Relaxed structures from a DFT study of Al(C2H5)2Br adsorbed on Al/Sc-terminated Al3Sc(111)

They can include metastable forms and reference structures, such as a clean host or a free molecule. Learned potentials proposed many of the starting structures, and made any amorphous part.

A slab (Al49BrC4H10Sc16), relaxed in rev-vdW-DF2 with the first 32 atoms held:
80
Lattice="11.5808 0 0 -5.7904 10.0292 0 0 0 25" pbc="T T F"
Sc 0 0 6
Al 2.895 0 6
Sc 5.79 0 6
Al 8.686 0 6
Al -1.448 2.507 6
Al 1.448 2.507 6
Al 4.343 2.507 6
Al 7.238 2.507 6
Sc -2.895 5.015 6
Al 0 5.015 6
Sc 2.895 5.015 6
Al 5.79 5.015 6
Al -4.343 7.522 6
Al -1.448 7.522 6
Al 1.448 7.522 6
Al 4.343 7.522 6
Al 1.448 0.836 8.364
Al 4.343 0.836 8.364
Al 7.238 0.836 8.364
Al 10.133 0.836 8.364
Sc 0 3.343 8.364
Al 2.895 3.343 8.364
Sc 5.79 3.343 8.364
Al 8.686 3.343 8.364
Al -1.448 5.85 8.364
Al 1.448 5.85 8.364
Al 4.343 5.85 8.364
Al 7.238 5.85 8.364
Sc -2.895 8.358 8.364
Al 0 8.358 8.364
Sc 2.895 8.358 8.364
Al 5.79 8.358 8.364
Sc 2.89 1.678 10.716
Sc 8.683 1.666 10.689
Sc -0.004 6.696 10.713
Sc 5.788 6.693 10.715
Al 0.002 1.701 10.758
Al 5.782 1.703 10.757
Al -1.447 4.177 10.8
Al 1.409 4.166 10.776
Al 4.365 4.168 10.768
Al 7.227 4.171 10.805
Al -2.898 6.698 10.804
Al 2.892 6.73 10.774
Al -4.321 9.188 10.768
Al -1.483 9.183 10.776
Al 1.464 9.185 10.76
Al 4.317 9.182 10.764
Sc 5.797 0.018 13.07
Sc 11.567 0.02 13.074
Sc 2.89 5.021 13.061
Al -1.447 2.525 13.185
Al 1.425 2.525 13.248
Al 4.363 2.533 13.236
Al 7.235 2.509 13.193
Al 0.028 4.991 13.187
Al 5.739 4.985 13.18
Al -4.337 7.606 13.187
Al -1.45 7.59 13.206
Al 2.883 10.015 13.172
Al 2.888 0.003 13.264
Sc -2.9 5.033 13.271
Al 4.326 7.542 13.268
Al 1.463 7.553 13.26
H 10.885 0.398 15.462
H 6.341 0.461 15.465
Al 8.664 2.811 15.683
Br -2.914 5.278 15.962
H -0.377 2.861 16.179
H 6.136 2.895 16.231
C 6.535 0.777 16.514
C 10.77 0.756 16.51
C -1.204 2.233 16.552
C 6.959 2.244 16.576
H 7.314 0.093 16.888
H 10.001 0.102 16.952
H 0.142 0.55 17.023
H 5.61 0.574 17.077
H -1.356 2.534 17.608
H 7.14 2.523 17.633

A slab (Al49BrC4H10Sc16), relaxed in rev-vdW-DF2 with the first 32 atoms held:
80
Lattice="11.5808 0 0 -5.7904 10.0292 0 0 0 25" pbc="T T F"
Sc 0 0 6
Al 2.895 0 6
Sc 5.79 0 6
Al 8.686 0 6
Al -1.448 2.507 6
Al 1.448 2.507 6
Al 4.343 2.507 6
Al 7.238 2.507 6
Sc -2.895 5.015 6
Al 0 5.015 6
Sc 2.895 5.015 6
Al 5.79 5.015 6
Al -4.343 7.522 6
Al -1.448 7.522 6
Al 1.448 7.522 6
Al 4.343 7.522 6
Al 1.448 0.836 8.364
Al 4.343 0.836 8.364
Al 7.238 0.836 8.364
Al 10.133 0.836 8.364
Sc 0 3.343 8.364
Al 2.895 3.343 8.364
Sc 5.79 3.343 8.364
Al 8.686 3.343 8.364
Al -1.448 5.85 8.364
Al 1.448 5.85 8.364
Al 4.343 5.85 8.364
Al 7.238 5.85 8.364
Sc -2.895 8.358 8.364
Al 0 8.358 8.364
Sc 2.895 8.358 8.364
Al 5.79 8.358 8.364
Sc 2.891 1.678 10.727
Sc 8.688 1.66 10.691
Al 4.311 4.176 10.735
Sc 0.007 6.69 10.71
Al -4.332 9.199 10.727
Al -0.004 1.723 10.763
Al 5.787 1.708 10.767
Al -1.446 4.176 10.787
Al 1.42 4.174 10.778
Al 7.22 4.155 10.801
Al -2.884 6.699 10.777
Al 2.9 6.722 10.808
Sc 5.804 6.67 10.757
Al -1.485 9.173 10.769
Al 1.476 9.179 10.751
Al 4.321 9.178 10.752
Sc -0.006 0.022 13.04
Sc 0 10.02 13.047
Al -4.301 7.66 13.122
Al 7.237 2.442 13.176
Al -1.447 2.518 13.231
Al 1.387 2.503 13.212
Al 4.392 2.503 13.199
Al 5.712 4.933 13.155
Al -0.037 4.981 13.197
Sc 2.87 5.022 13.19
Sc 8.653 5.022 13.187
Al 1.374 7.532 13.221
Al 4.436 7.525 13.212
Al -1.448 7.55 13.202
Al 2.885 9.977 13.174
Al 2.89 0.007 13.28
H 3.013 4.036 15.198
Al 2.928 6.861 15.337
Br 7.18 5.561 15.351
C 2.897 4.909 15.888
H 8.341 0.005 16.18
H 0.743 4.654 16.22
H 4.281 9.686 16.32
H 3.834 4.856 16.477
C 1.685 4.622 16.791
C 3.303 9.518 16.8
C 2.992 8.026 16.942
H 1.751 3.626 17.259
H 2.02 7.891 17.452
H 1.6 5.36 17.604
H 3.738 7.545 17.603
H 9.115 0 17.776

A slab (Al49BrC4H10Sc16), relaxed in rev-vdW-DF2 with the first 32 atoms held:
80
Lattice="11.5808 0 0 -5.7904 10.0292 0 0 0 25" pbc="T T F"
Sc 0 0 6
Al 2.895 0 6
Sc 5.79 0 6
Al 8.686 0 6
Al -1.448 2.507 6
Al 1.448 2.507 6
Al 4.343 2.507 6
Al 7.238 2.507 6
Sc -2.895 5.015 6
Al 0 5.015 6
Sc 2.895 5.015 6
Al 5.79 5.015 6
Al -4.343 7.522 6
Al -1.448 7.522 6
Al 1.448 7.522 6
Al 4.343 7.522 6
Al 1.448 0.836 8.364
Al 4.343 0.836 8.364
Al 7.238 0.836 8.364
Al 10.133 0.836 8.364
Sc 0 3.343 8.364
Al 2.895 3.343 8.364
Sc 5.79 3.343 8.364
Al 8.686 3.343 8.364
Al -1.448 5.85 8.364
Al 1.448 5.85 8.364
Al 4.343 5.85 8.364
Al 7.238 5.85 8.364
Sc -2.895 8.358 8.364
Al 0 8.358 8.364
Sc 2.895 8.358 8.364
Al 5.79 8.358 8.364
Sc 2.89 1.679 10.716
Sc 8.684 1.666 10.689
Sc -0.003 6.696 10.713
Sc 5.788 6.693 10.715
Al 0.002 1.701 10.757
Al 5.782 1.703 10.757
Al -1.446 4.177 10.8
Al 1.409 4.166 10.776
Al 4.365 4.168 10.768
Al 7.228 4.171 10.805
Al -2.898 6.699 10.803
Al 2.892 6.73 10.774
Al -4.32 9.188 10.768
Al -1.482 9.184 10.776
Al 1.465 9.185 10.761
Al 4.317 9.182 10.764
Sc 5.797 0.018 13.071
Sc 11.568 0.021 13.073
Sc 2.89 5.022 13.061
Al -1.447 2.525 13.187
Al 1.425 2.525 13.248
Al 4.364 2.533 13.237
Al 7.235 2.509 13.193
Al 0.028 4.992 13.188
Al 5.739 4.985 13.179
Al -4.336 7.607 13.187
Al -1.45 7.59 13.206
Al 2.884 10.015 13.173
Al 2.888 0.004 13.264
Sc -2.9 5.034 13.27
Al 4.326 7.543 13.269
Al 1.464 7.553 13.26
H 6.37 0.448 15.466
H 10.936 0.43 15.462
Al 8.664 2.815 15.683
Br -2.919 5.282 15.96
H -0.381 2.879 16.204
H 6.134 2.89 16.219
C 6.543 0.775 16.515
C 10.779 0.768 16.511
C -1.207 2.241 16.562
C 6.958 2.245 16.572
H 7.319 0.1 16.908
H 10.003 0.1 16.917
H 0.137 0.562 17.051
H 5.609 0.572 17.065
H -1.374 2.531 17.619
H 7.131 2.53 17.628

A slab (Al49BrC4H10Sc16), relaxed in rev-vdW-DF2 with the first 32 atoms held:
80
Lattice="11.5808 0 0 -5.7904 10.0292 0 0 0 25" pbc="T T F"
Sc 0 0 6
Al 2.895 0 6
Sc 5.79 0 6
Al 8.686 0 6
Al -1.448 2.507 6
Al 1.448 2.507 6
Al 4.343 2.507 6
Al 7.238 2.507 6
Sc -2.895 5.015 6
Al 0 5.015 6
Sc 2.895 5.015 6
Al 5.79 5.015 6
Al -4.343 7.522 6
Al -1.448 7.522 6
Al 1.448 7.522 6
Al 4.343 7.522 6
Al 1.448 0.836 8.364
Al 4.343 0.836 8.364
Al 7.238 0.836 8.364
Al 10.133 0.836 8.364
Sc 0 3.343 8.364
Al 2.895 3.343 8.364
Sc 5.79 3.343 8.364
Al 8.686 3.343 8.364
Al -1.448 5.85 8.364
Al 1.448 5.85 8.364
Al 4.343 5.85 8.364
Al 7.238 5.85 8.364
Sc -2.895 8.358 8.364
Al 0 8.358 8.364
Sc 2.895 8.358 8.364
Al 5.79 8.358 8.364
Sc 2.896 1.657 10.702
Sc 8.685 1.681 10.723
Al -1.456 4.167 10.722
Sc 5.793 6.687 10.701
Al 1.44 9.216 10.747
Al -0.002 1.692 10.755
Al 5.784 1.691 10.783
Al 1.428 4.155 10.804
Al 4.343 4.173 10.789
Al 7.185 4.157 10.761
Al -2.898 6.71 10.753
Sc 0.016 6.671 10.753
Al 2.907 6.698 10.772
Al -4.319 9.165 10.757
Al -1.477 9.166 10.81
Al 4.292 9.171 10.778
Sc 8.66 5.011 13.039
Sc 5.787 10.019 13.05
Al 1.416 2.451 13.145
Al 1.506 7.645 13.085
Al 2.845 0.045 13.213
Sc 5.768 0.016 13.202
Al 4.352 2.556 13.188
Al 7.215 2.558 13.208
Al -0.104 4.942 13.193
Sc 2.862 5.033 13.19
Al 5.778 5.007 13.245
Al -1.403 7.44 13.195
Al -4.318 7.546 13.2
Al 4.359 7.541 13.225
Al 2.917 10.022 13.228
Al -1.437 2.527 13.256
H 6.449 0.704 15.257
Al -1.6 9.047 15.331
Br 1.38 5.431 15.37
C 5.807 0.083 15.928
H -2.664 6.133 16.151
H 1.512 8.534 16.206
H 5.305 0.86 16.537
H -3.712 8.393 16.619
C -2.639 8.224 16.809
C 0.941 9.256 16.81
C -2.379 6.726 17.038
H -1.316 6.512 17.231
H 1.667 9.876 17.363
H 0.374 8.676 17.555
H -2.399 8.793 17.726
H -2.956 6.334 17.891

A slab (Al49BrC4H10Sc16), relaxed in rev-vdW-DF2 with the first 32 atoms held:
80
Lattice="11.5808 0 0 -5.7904 10.0292 0 0 0 25" pbc="T T F"
Sc 0 0 6
Al 2.895 0 6
Sc 5.79 0 6
Al 8.686 0 6
Al -1.448 2.507 6
Al 1.448 2.507 6
Al 4.343 2.507 6
Al 7.238 2.507 6
Sc -2.895 5.015 6
Al 0 5.015 6
Sc 2.895 5.015 6
Al 5.79 5.015 6
Al -4.343 7.522 6
Al -1.448 7.522 6
Al 1.448 7.522 6
Al 4.343 7.522 6
Al 1.448 0.836 8.364
Al 4.343 0.836 8.364
Al 7.238 0.836 8.364
Al 10.133 0.836 8.364
Sc 0 3.343 8.364
Al 2.895 3.343 8.364
Sc 5.79 3.343 8.364
Al 8.686 3.343 8.364
Al -1.448 5.85 8.364
Al 1.448 5.85 8.364
Al 4.343 5.85 8.364
Al 7.238 5.85 8.364
Sc -2.895 8.358 8.364
Al 0 8.358 8.364
Sc 2.895 8.358 8.364
Al 5.79 8.358 8.364
Sc 2.896 1.672 10.716
Sc 8.683 1.673 10.715
Sc -0.01 6.692 10.69
Sc 5.79 6.685 10.717
Al -0.002 1.709 10.771
Al 5.79 1.708 10.775
Al -1.434 4.165 10.754
Al 1.431 4.177 10.805
Al 4.344 4.178 10.795
Al 7.206 4.16 10.775
Al -2.898 6.714 10.764
Al 2.888 6.702 10.806
Al -4.315 9.177 10.765
Al -1.474 9.182 10.764
Al 1.467 9.188 10.754
Al 4.309 9.175 10.772
Sc -2.877 5.015 13.074
Sc -5.788 10.027 13.058
Sc 0.008 10.012 13.073
Al -1.42 2.527 13.234
Al 1.402 2.48 13.195
Al 4.412 2.484 13.189
Al 0.001 5.005 13.185
Al 5.844 4.966 13.19
Al -1.457 7.527 13.183
Al 1.455 7.523 13.19
Al 4.343 7.573 13.197
Al 2.891 9.994 13.236
Al 7.245 2.502 13.283
Sc 2.908 5.006 13.265
Al -4.316 7.536 13.256
Al -2.894 9.998 13.256
H -2.211 5.362 15.462
H 0.104 9.291 15.467
Al 0.986 6.102 15.679
Br 3.127 4.873 15.956
H -0.226 3.868 16.171
H 2.312 8.252 16.243
C -0.362 4.897 16.548
C -1.84 5.285 16.509
C 0.274 8.959 16.515
C 1.336 7.861 16.578
H -0.709 8.621 16.88
H -2.489 4.557 17.022
H -2.028 6.276 16.954
H 0.555 9.859 17.086
H -0.023 4.877 17.603
H 1.48 7.561 17.635
